Relaxed structures: Immm Sr2PdO3(001) on P-1 Nb2Se9(010)

5 cells of Sr2PdO3(001) on 1 of Nb2Se9(010), with [2-10] along [100]; the film is strained by +1.9% and −3.2% in the plane and +0.6% along its normal. The learned potential PET-MAD placed the film on the substrate, for up to three pairs of terminations. DFT then relaxed up to 6 Å on each side of the interface, with the rest of the substrate held and the rest of the film rigid, and the same atoms of each slab alone.

The interface (12 Nb, 60 O, 20 Pd, 54 Se and 40 Sr atoms), relaxed in r2SCAN+rVV10:
186
Lattice="8.2038 0 0 0.6349 8.4455 0 0 0 64" pbc="T T F"
Se 5.919 2.755 7.141
Se 3.917 5.504 7.937
Se 7.97 2.734 8.246
Nb 6.361 4.61 8.789
Se 6.463 7.165 9.047
Se 2.561 4.487 9.585
Se 2.05 7.987 9.648
Se 3.445 0.721 9.737
Se 8.48 5.777 9.653
Nb 4.154 6.569 10.365
Se 5.459 4.1 10.944
Se 1.066 2.545 11.831
Se 6.905 1.44 11.925
Nb 2.346 0.197 12.03
Se 5.186 7.364 12.721
Se 3.545 2.414 12.792
Se 3.222 6.121 12.801
Se 8.697 8.066 12.915
Se 7.018 4.42 14.05
Nb 8.126 2.039 14.192
Se 2.498 1.209 14.547
Se 0.849 4.329 15.162
Se 6.041 1.082 15.508
Se 4.393 4.202 16.122
Nb 6.968 3.372 16.478
Se 8.076 0.99 16.62
Se 7.032 5.791 17.754
Se 3.346 2.997 17.877
Se 2.339 6.492 17.949
Se 4.303 7.735 17.869
Se 8.226 3.973 18.715
Nb 4.53 5.217 18.662
Se 5.815 2.858 18.851
Se 1.404 1.2 20.088
Se 7.197 0.085 20.224
Nb 3.324 7.286 20.277
Se 5.515 6.011 20.99
Se 3.873 1.061 21.061
Se 3.551 4.769 21.07
Se 0.822 6.713 21.184
Se 7.346 3.068 22.319
Nb 0.251 0.686 22.46
Se 3.461 8.302 22.816
Se 1.178 2.976 23.431
Se 7.004 8.175 23.776
Se 4.721 2.849 24.391
Nb 7.296 2.019 24.747
Se 0.836 8.083 24.889
Se 7.36 4.438 26.023
Se 3.674 1.644 26.146
Se 4.631 6.382 26.138
Se 2.672 5.138 26.403
Nb 4.895 3.843 26.909
Se 0.364 2.603 26.968
Se 6.153 1.504 27.086
Se 2.433 8.28 28.172
Nb 3.791 6.131 28.654
Se 5.961 4.668 29.198
Se 5.433 8.235 29.222
Se 3.968 3.44 29.301
Se 7.711 6.889 29.837
Se 1.605 5.478 30.187
Se 7.544 1.618 30.451
Se 1.604 2.155 30.729
Nb 1.549 8.056 30.768
Se 4.282 7.269 31.032
O 1.445 7.923 32.629
Sr 6.858 7.094 33.326
O 5.808 1.308 33.508
Sr 8.233 2.196 33.464
Sr 5.097 3.802 33.496
O 7.56 4.587 33.472
Sr 1.915 5.393 33.485
Sr 3.341 0.551 33.551
O 2.679 3.014 33.571
O 4.382 6.241 33.553
O 8.484 6.41 35.181
O 1.654 1.217 35.252
O 5.569 7.928 35.286
Pd 5.719 1.288 35.522
Pd 7.556 4.701 35.5
Pd 4.373 6.362 35.547
Pd 2.513 2.97 35.567
O 6.321 3.169 35.599
Pd 1.249 8.046 35.591
O 3.14 4.831 35.651
Sr 3.137 0.486 37.41
Sr 8.093 2.22 37.415
Sr 4.899 3.898 37.43
Sr 1.765 5.551 37.448
Sr 6.851 7.224 37.374
O 5.601 1.292 37.607
O 2.385 2.956 37.637
O 7.533 4.755 37.587
O 4.375 6.454 37.63
O 1.184 8.108 37.593
O 3.068 0.492 39.889
O 8.117 2.181 39.889
O 4.963 3.87 39.889
O 1.808 5.559 39.889
O 6.858 7.248 39.889
Sr 5.593 1.338 40.064
Sr 2.438 3.027 40.064
Sr 7.487 4.716 40.064
Sr 4.333 6.405 40.064
Sr 1.178 8.094 40.064
O 7.168 0.492 41.949
O 4.014 2.181 41.949
O 0.859 3.87 41.949
O 5.908 5.559 41.949
O 2.754 7.248 41.949
Pd 3.066 0.492 41.953
Pd 8.115 2.181 41.953
Pd 4.961 3.87 41.953
Pd 1.806 5.559 41.953
Pd 6.856 7.249 41.953
Sr 5.592 1.337 43.838
Sr 2.437 3.027 43.838
Sr 7.486 4.716 43.838
Sr 4.332 6.405 43.838
Sr 1.177 8.094 43.838
O 3.068 0.492 44.014
O 8.117 2.182 44.014
O 4.963 3.871 44.014
O 1.808 5.56 44.014
O 6.857 7.249 44.014
O 5.593 1.337 46.316
O 2.438 3.026 46.316
O 7.488 4.715 46.316
O 4.333 6.404 46.316
O 1.179 8.093 46.316
Sr 3.068 0.493 46.491
Sr 8.117 2.182 46.491
Sr 4.963 3.871 46.491
Sr 1.808 5.561 46.491
Sr 6.857 7.25 46.491
O 1.489 1.336 48.376
Pd 5.591 1.337 48.38
Pd 2.436 3.026 48.38
O 6.538 3.026 48.376
O 3.384 4.715 48.376
Pd 7.485 4.715 48.38
Pd 4.331 6.404 48.38
O 8.433 6.404 48.376
Pd 1.176 8.093 48.38
O 5.278 8.093 48.376
Sr 3.067 0.493 50.265
Sr 8.116 2.182 50.265
Sr 4.962 3.871 50.265
Sr 1.807 5.56 50.265
Sr 6.856 7.249 50.265
O 5.592 1.337 50.441
O 2.438 3.026 50.441
O 7.487 4.715 50.441
O 4.333 6.404 50.441
O 1.178 8.093 50.441
O 3.09 0.486 52.734
O 8.14 2.175 52.734
O 4.985 3.864 52.734
O 1.831 5.553 52.734
O 6.88 7.242 52.734
Sr 5.564 1.349 52.911
Sr 2.409 3.038 52.911
Sr 7.458 4.727 52.911
Sr 4.304 6.416 52.911
Sr 1.149 8.105 52.911
Pd 3.119 0.468 54.8
O 6.992 0.598 54.839
Pd 8.169 2.157 54.8
O 3.838 2.287 54.839
Pd 5.014 3.846 54.8
O 0.683 3.976 54.839
Pd 1.859 5.535 54.8
O 5.732 5.665 54.839
Pd 6.909 7.224 54.8
O 2.578 7.354 54.839
Sr 5.555 1.351 56.706
Sr 2.401 3.04 56.706
Sr 7.45 4.729 56.706
Sr 4.295 6.418 56.706
Sr 1.141 8.107 56.706
O 3.098 0.485 56.85
O 8.148 2.174 56.85
O 4.993 3.863 56.85
O 1.839 5.552 56.85
O 6.888 7.242 56.85

The strained slab of Immm Sr2PdO3(001) alone (60 O, 20 Pd and 40 Sr atoms), relaxed in r2SCAN+rVV10:
120
Lattice="8.2038 0 0 0.6349 8.4455 0 0 0 38.4" pbc="T T F"
O 5.624 1.405 7.506
O 2.472 3.053 7.507
O 7.469 4.715 7.506
O 4.318 6.365 7.505
O 1.188 8.108 7.499
Sr 3.12 0.483 7.634
Sr 1.747 5.598 7.65
Sr 6.819 7.287 7.631
Sr 8.193 2.172 7.653
Sr 4.97 3.885 7.688
O 5.289 8.107 9.441
O 1.794 1.185 9.509
O 8.147 6.585 9.503
Pd 5.604 1.387 9.562
O 6.871 2.876 9.559
Pd 2.47 3.034 9.563
Pd 7.473 4.736 9.562
O 3.067 4.896 9.554
Pd 4.337 6.381 9.562
Pd 1.187 8.107 9.555
Sr 3.122 0.482 11.455
Sr 8.201 2.167 11.483
Sr 4.973 3.884 11.485
Sr 1.744 5.601 11.484
Sr 6.823 7.287 11.454
O 5.599 1.369 11.634
O 2.466 3.037 11.638
O 7.48 4.733 11.638
O 4.344 6.398 11.634
O 1.187 8.106 11.632
O 3.079 0.505 13.931
O 8.128 2.194 13.931
O 4.973 3.883 13.931
O 1.819 5.572 13.931
O 6.868 7.262 13.931
Sr 5.603 1.351 14.106
Sr 2.448 3.04 14.106
Sr 7.497 4.729 14.106
Sr 4.343 6.418 14.106
Sr 1.188 8.107 14.106
Pd 3.076 0.505 15.995
O 7.178 0.505 15.991
O 4.024 2.194 15.991
Pd 8.126 2.195 15.995
O 0.869 3.883 15.991
Pd 4.971 3.884 15.995
Pd 1.816 5.573 15.995
O 5.919 5.572 15.991
O 2.764 7.261 15.991
Pd 6.866 7.262 15.995
Sr 5.602 1.351 17.881
Sr 2.447 3.04 17.881
Sr 7.497 4.729 17.881
Sr 4.342 6.418 17.881
Sr 1.188 8.107 17.881
O 3.078 0.506 18.057
O 8.127 2.195 18.057
O 4.973 3.884 18.057
O 1.818 5.573 18.057
O 6.867 7.262 18.057
O 5.603 1.35 20.358
O 2.449 3.039 20.358
O 7.498 4.728 20.358
O 4.343 6.417 20.358
O 1.189 8.106 20.358
Sr 3.078 0.506 20.533
Sr 8.127 2.196 20.533
Sr 4.973 3.885 20.533
Sr 1.818 5.574 20.533
Sr 6.868 7.263 20.533
O 1.499 1.35 22.418
Pd 5.601 1.35 22.422
Pd 2.446 3.039 22.422
O 6.548 3.039 22.418
O 3.394 4.728 22.418
Pd 7.496 4.728 22.422
Pd 4.341 6.417 22.422
O 8.443 6.417 22.418
Pd 1.187 8.106 22.422
O 5.289 8.106 22.418
Sr 3.077 0.506 24.308
Sr 8.127 2.195 24.308
Sr 4.972 3.884 24.308
Sr 1.817 5.573 24.308
Sr 6.867 7.262 24.308
O 5.603 1.35 24.484
O 2.448 3.039 24.484
O 7.497 4.728 24.484
O 4.343 6.417 24.484
O 1.188 8.107 24.484
O 3.101 0.499 26.776
O 8.15 2.188 26.776
O 4.995 3.877 26.776
O 1.841 5.566 26.776
O 6.89 7.255 26.776
Sr 5.574 1.362 26.954
Sr 2.419 3.051 26.954
Sr 7.468 4.74 26.954
Sr 4.314 6.429 26.954
Sr 1.159 8.118 26.954
Pd 3.13 0.481 28.843
Pd 8.179 2.17 28.843
Pd 5.024 3.859 28.843
Pd 1.87 5.548 28.843
Pd 6.919 7.237 28.843
O 7.002 0.611 28.882
O 3.848 2.3 28.882
O 0.693 3.989 28.882
O 5.742 5.678 28.882
O 2.588 7.367 28.882
Sr 5.565 1.364 30.749
Sr 2.411 3.053 30.749
Sr 7.46 4.742 30.749
Sr 4.306 6.431 30.749
Sr 1.151 8.12 30.749
O 3.109 0.498 30.893
O 8.158 2.187 30.893
O 5.003 3.877 30.893
O 1.849 5.566 30.893
O 6.898 7.255 30.893
